Relaxed structures: MgGa2Te4

In MgGa2Te4, one Te atom in 20 was replaced by P, Br or Sb. All runs used one cell of 35 atoms, in which the atoms and the lattice relaxed.

MgGa2Te4 (I-4), relaxed in HSE06 (VASP):
{"group": "I-4", "cell": {"a": 6.2, "c": 11.821}, "sites": [["Ga", "2b", 0, 0, 0.5], ["Ga", "2c", 0, 0.5, 0.25], ["Mg", "2a", 0, 0, 0], ["Te", "8g", 0.2296, 0.7533, 0.6359]]}

P substituting for Te in MgGa2Te4 (I-4), 1 in 20, relaxed in r2SCAN (our DFT code):
35
Lattice="3.1204 9.2604 -5.9062 -3.0983 -9.2321 -5.8504 -9.2862 3.086 -5.8683" pbc="T T T"
Ga -6.142 3.112 -14.666
Te -7.879 4.648 -13.4
Te -7.865 -1.545 -13.349
Te -4.481 1.574 -13.309
Mg -6.161 6.168 -11.781
Ga -9.274 -3.066 -11.727
Mg -6.177 0.004 -11.74
Mg -0.049 0.157 -11.581
Ga -2.949 2.963 -11.593
P -1.69 1.551 -10.255
Te -7.754 1.71 -10.161
Te -4.589 4.492 -10.176
Te -4.583 10.686 -10.172
Te -7.734 -4.465 -10.115
Te -4.594 -1.654 -10.137
Te -10.82 -1.623 -10.149
Ga -3.008 0.164 -8.942
Ga -9.289 0.056 -8.791
Ga -3.072 6.172 -8.845
Te -7.614 -1.498 -7.468
Te -1.434 -1.459 -7.535
Te -4.769 1.558 -7.511
Te -1.392 4.606 -7.539
Te -4.792 -4.698 -7.383
Te -7.634 4.613 -7.425
Te 1.443 7.737 -7.44
Mg -3.085 -3.036 -5.916
Ga -6.167 0.036 -5.887
Ga 0.001 0.022 -5.917
Mg -3.087 3.093 -5.894
Ga 0.015 6.157 -5.899
Te -4.653 -1.394 -4.265
Te -1.53 1.411 -4.286
Te 1.538 4.731 -4.288
Ga 0.001 3.071 -2.921

P substituting for Te in MgGa2Te4 (I-4), 1 in 20, relaxed in PBEsol (our DFT code):
35
Lattice="3.0702 9.0989 -5.8735 -3.0419 -9.0671 -5.8083 -9.109 3.0285 -5.8267" pbc="T T T"
Ga -6.021 3.054 -14.569
Te -7.775 4.615 -13.359
Te -7.761 -1.477 -13.3
Te -4.344 1.501 -13.25
Mg -6.057 -0.004 -11.657
Mg -6.04 6.057 -11.713
Ga -9.094 -3.02 -11.649
Mg -0.075 0.18 -11.48
Ga -2.87 2.898 -11.51
P -1.556 1.648 -10.075
Te -7.557 1.732 -10.055
Te -4.547 4.368 -10.079
Te -4.536 10.448 -10.074
Te -7.539 -4.346 -10.005
Te -4.544 -1.665 -10.018
Te -10.659 -1.639 -10.046
Ga -2.928 0.18 -8.919
Ga -3.006 6.057 -8.795
Ga -9.113 0.058 -8.733
Te -7.424 -1.52 -7.457
Te -1.359 -1.476 -7.535
Te -4.723 1.566 -7.506
Te -1.309 4.465 -7.544
Te -4.754 -4.579 -7.366
Te -7.454 4.465 -7.401
Te 1.377 7.645 -7.424
Mg -3.023 -2.976 -5.887
Ga 0.003 0.026 -5.888
Mg -3.027 3.036 -5.868
Ga 0.006 6.042 -5.869
Ga -6.046 0.036 -5.848
Te -4.515 -1.328 -4.193
Te -1.549 1.335 -4.224
Te 1.555 4.689 -4.229
Ga 0.003 3.011 -2.903

P substituting for Te in MgGa2Te4 (I-4), 1 in 20, relaxed in HSE06 (VASP):
35
Lattice="3.1085 9.2335 -5.9022 -3.0895 -9.2029 -5.8442 -9.2444 3.0737 -5.8662" pbc="T T T"
Ga -6.112 3.102 -14.656
Te -7.848 4.639 -13.396
Te -7.839 -1.533 -13.342
Te -4.456 1.56 -13.302
Mg -6.135 6.148 -11.776
Ga -9.236 -3.059 -11.718
Mg -6.152 0.003 -11.732
Mg -0.054 0.161 -11.567
Ga -2.936 2.954 -11.585
P -1.671 1.561 -10.23
Te -4.58 4.474 -10.166
Te -4.567 10.649 -10.161
Te -7.693 -4.445 -10.102
Te -4.585 -1.653 -10.125
Te -10.785 -1.623 -10.137
Te -7.711 1.711 -10.15
Ga -2.996 0.162 -8.939
Ga -9.25 0.057 -8.788
Ga -3.059 6.152 -8.843
Te -7.579 -1.503 -7.469
Te -1.427 -1.463 -7.533
Te -4.755 1.558 -7.51
Te -1.382 4.583 -7.541
Te -4.78 -4.676 -7.381
Te -7.595 4.586 -7.423
Te 1.431 7.723 -7.436
Mg -3.076 -3.027 -5.912
Ga -6.141 0.032 -5.884
Ga 0 0.022 -5.914
Mg -3.075 3.082 -5.893
Ga 0.016 6.136 -5.897
Te -4.625 -1.385 -4.256
Te -1.532 1.403 -4.28
Te 1.541 4.723 -4.28
Ga 0.002 3.061 -2.92

Br substituting for Te in MgGa2Te4 (I-4), 1 in 20, relaxed in r2SCAN (our DFT code):
35
Lattice="3.1283 9.299 -6.0739 -3.0869 -9.2323 -5.9494 -9.2338 3.0992 -5.9971" pbc="T T T"
Ga -6.172 3.201 -15.044
Te -4.469 1.657 -13.695
Te -7.808 -1.497 -13.599
Te -7.858 4.653 -13.614
Ga -3.067 3.344 -12.264
Ga -9.214 -3.011 -11.953
Mg -6.1 0.072 -11.994
Mg -6.119 6.19 -12.039
Ga -9.178 3.071 -11.942
Br -1.535 1.818 -10.884
Te -4.575 -1.647 -10.417
Te -4.522 4.483 -10.419
Te -4.677 10.789 -10.406
Te -7.721 -4.447 -10.317
Te -10.761 -1.674 -10.292
Te -7.651 1.685 -10.298
Ga -9.215 0.009 -8.96
Ga -3.047 6.199 -9.001
Ga -2.986 -0.046 -8.886
Te -4.668 -4.492 -7.686
Te -1.4 4.616 -7.675
Te -7.503 4.693 -7.662
Te 1.442 7.715 -7.677
Te -7.569 -1.522 -7.567
Te -1.296 -1.649 -7.485
Te -4.76 1.506 -7.532
Ga 0.028 6.159 -6.063
Mg -3.075 3.095 -5.985
Mg -3.072 -3.039 -5.868
Ga -6.239 0.054 -5.924
Te -1.484 1.433 -4.364
Te 1.581 4.786 -4.427
Te -4.709 -1.387 -4.303
Ga 0.065 3.115 -3.052
Mg 0.003 0.071 -0.083

Br substituting for Te in MgGa2Te4 (I-4), 1 in 20, relaxed in PBEsol (our DFT code):
35
Lattice="3.0608 9.1223 -5.9944 -3.0437 -9.0815 -5.9214 -9.0893 3.0347 -5.9553" pbc="T T T"
Ga -6.065 3.12 -14.916
Te -4.361 1.534 -13.601
Te -7.781 4.624 -13.561
Te -7.766 -1.42 -13.549
Ga -3.07 3.228 -12.092
Ga -9.068 -2.972 -11.871
Mg -6.04 0.045 -11.9
Ga -9.045 3.034 -11.879
Mg -6.022 6.066 -11.939
Br -1.632 1.648 -10.594
Te -4.612 -1.744 -10.301
Te -4.527 4.359 -10.256
Te -7.493 7.767 -10.288
Te -4.612 10.506 -10.271
Te -7.527 -4.32 -10.218
Te -10.632 -1.687 -10.197
Te -7.505 1.712 -10.209
Ga -9.075 0.018 -8.899
Ga -3.003 6.105 -8.918
Ga -3.053 -0.125 -8.815
Te -1.324 4.486 -7.655
Te -4.646 -4.419 -7.625
Te -7.388 -1.539 -7.576
Te -4.736 1.579 -7.567
Te -7.357 4.529 -7.587
Te 1.352 7.635 -7.617
Te -1.227 -1.635 -7.536
Ga 0.031 6.026 -6.002
Mg -3.055 -9.033 -5.936
Mg -2.998 -2.987 -5.863
Ga -6.105 0.049 -5.925
Mg -3.01 3.049 -5.941
Te -4.555 -1.301 -4.273
Te -1.529 1.34 -4.292
Ga 0.056 3.028 -3.009

Br substituting for Te in MgGa2Te4 (I-4), 1 in 20, relaxed in HSE06 (VASP):
35
Lattice="3.1161 9.2786 -6.0673 -3.0829 -9.2123 -5.9474 -9.2064 3.0898 -5.999" pbc="T T T"
Ga -6.159 3.196 -15.039
Te -4.464 1.646 -13.695
Te -7.8 -1.486 -13.601
Te -7.837 4.651 -13.608
Ga -3.07 3.332 -12.255
Ga -9.19 -3.007 -11.951
Mg -6.091 0.068 -11.994
Mg -6.102 6.179 -12.035
Ga -9.152 3.065 -11.939
Br -1.569 1.777 -10.872
Te -4.581 -1.654 -10.414
Te -4.522 4.476 -10.412
Te -4.671 10.764 -10.398
Te -7.693 -4.43 -10.309
Te -10.735 -1.676 -10.287
Te -7.623 1.684 -10.295
Ga -9.185 0.006 -8.961
Ga -3.041 6.189 -8.998
Ga -2.995 -0.057 -8.876
Te -4.658 -4.48 -7.678
Te -1.397 4.603 -7.674
Te -7.477 4.673 -7.662
Te 1.432 7.702 -7.677
Te -7.541 -1.524 -7.568
Te -1.288 -1.648 -7.488
Te -4.753 1.517 -7.531
Ga 0.026 6.144 -6.06
Mg -3.065 3.092 -5.979
Mg -3.058 -3.034 -5.866
Ga -6.221 0.055 -5.922
Te -1.487 1.429 -4.357
Te 1.581 4.781 -4.42
Te -4.685 -1.38 -4.303
Ga 0.066 3.108 -3.048
Mg 0.006 0.062 -0.09

Sb substituting for Te in MgGa2Te4 (I-4), 1 in 20, relaxed in r2SCAN (our DFT code):
35
Lattice="3.1024 9.3225 -5.9783 -3.0611 -9.2521 -5.8466 -9.3322 3.1668 -5.8986" pbc="T T T"
Ga -6.185 3.205 -14.767
Te -7.853 -1.458 -13.37
Te -4.495 1.707 -13.406
Te -7.928 4.705 -13.449
Mg -6.238 6.306 -11.868
Ga -9.287 -2.989 -11.773
Mg -6.157 0.126 -11.795
Ga -3.017 3.215 -11.779
Te -4.668 4.62 -10.273
Te -4.64 10.757 -10.254
Te -7.775 -4.431 -10.163
Te -10.864 -1.601 -10.171
Te -4.562 -1.568 -10.233
Sb -1.487 1.729 -10.249
Te -7.787 1.766 -10.185
Ga -3.144 6.256 -8.899
Ga -9.322 0.095 -8.826
Ga -3.012 0.133 -8.836
Te -1.463 4.669 -7.591
Te -7.628 4.763 -7.574
Te -4.773 -4.577 -7.501
Te -7.65 -1.465 -7.499
Te -1.425 -1.507 -7.484
Te -4.799 1.552 -7.491
Te 1.429 7.774 -7.544
Ga 0.001 6.22 -5.964
Mg -3.096 -3.055 -5.868
Ga -6.198 0.025 -5.874
Ga 0.01 0.01 -5.901
Mg -3.125 3.135 -5.906
Mg -9.203 3.168 -5.901
Te 1.514 4.793 -4.353
Te -4.684 -1.4 -4.252
Te -1.533 1.448 -4.316
Ga -0.021 3.136 -2.967

Sb substituting for Te in MgGa2Te4 (I-4), 1 in 20, relaxed in PBEsol (our DFT code):
35
Lattice="3.0454 9.1633 -5.9472 -3.0037 -9.0787 -5.7916 -9.1815 3.1254 -5.8589" pbc="T T T"
Ga -6.08 3.169 -14.657
Te -7.843 4.685 -13.387
Te -7.765 -1.371 -13.305
Te -4.371 1.654 -13.345
Mg -6.134 6.217 -11.782
Ga -9.139 -2.916 -11.683
Mg -6.049 0.146 -11.706
Ga -2.949 3.176 -11.694
Te -4.643 4.499 -10.175
Te -4.616 10.535 -10.153
Te -7.605 -4.291 -10.05
Te -4.521 -1.554 -10.112
Te -7.623 1.796 -10.072
Sb -1.367 1.817 -10.108
Ga -9.182 0.115 -8.756
Ga -2.934 0.169 -8.791
Ga -3.1 6.146 -8.845
Te -1.394 4.533 -7.599
Te -7.474 4.647 -7.565
Te -4.746 -4.434 -7.486
Te -7.49 -1.468 -7.484
Te -1.354 -1.512 -7.478
Te -4.765 1.574 -7.48
Te 1.346 7.692 -7.522
Ga 0.01 0.014 -5.857
Mg -3.074 3.087 -5.872
Ga -0.011 6.11 -5.926
Mg -3.041 -2.989 -5.832
Ga -6.096 0.035 -5.832
Mg -9.058 3.132 -5.844
Te -1.56 1.379 -4.253
Te 1.52 4.751 -4.289
Te -1.563 -4.726 -4.202
Te -4.567 -1.33 -4.183
Ga -0.034 3.081 -2.946

Sb substituting for Te in MgGa2Te4 (I-4), 1 in 20, relaxed in HSE06 (VASP):
35
Lattice="3.0916 9.2976 -5.9756 -3.0517 -9.2201 -5.8335 -9.3012 3.1602 -5.8936" pbc="T T T"
Ga -6.162 3.204 -14.751
Te -7.83 -1.44 -13.352
Te -4.475 1.705 -13.391
Te -7.912 4.702 -13.443
Mg -6.222 6.295 -11.862
Ga -9.257 -2.974 -11.756
Mg -6.135 0.134 -11.781
Ga -3.009 3.222 -11.767
Te -4.667 4.61 -10.262
Te -10.838 -1.595 -10.153
Te -4.549 -1.558 -10.222
Sb -1.472 1.748 -10.22
Te -7.755 1.77 -10.17
Te -4.631 10.725 -10.242
Te -7.743 -4.408 -10.144
Ga -3.137 6.24 -8.894
Ga -9.293 0.104 -8.815
Ga -3 0.135 -8.818
Te -1.457 4.642 -7.599
Te -7.6 4.746 -7.572
Te -4.761 -4.548 -7.494
Te -7.626 -1.463 -7.496
Te -1.417 -1.509 -7.477
Te -4.789 1.554 -7.483
Te 1.421 7.765 -7.535
Ga 0.003 6.197 -5.966
Mg -3.085 -3.044 -5.858
Ga -6.18 0.023 -5.866
Ga 0.009 0.011 -5.893
Mg -3.116 3.127 -5.901
Mg -9.166 3.167 -5.886
Te -1.536 1.442 -4.309
Te 1.514 4.783 -4.347
Te -4.663 -1.392 -4.24
Ga -0.022 3.127 -2.966
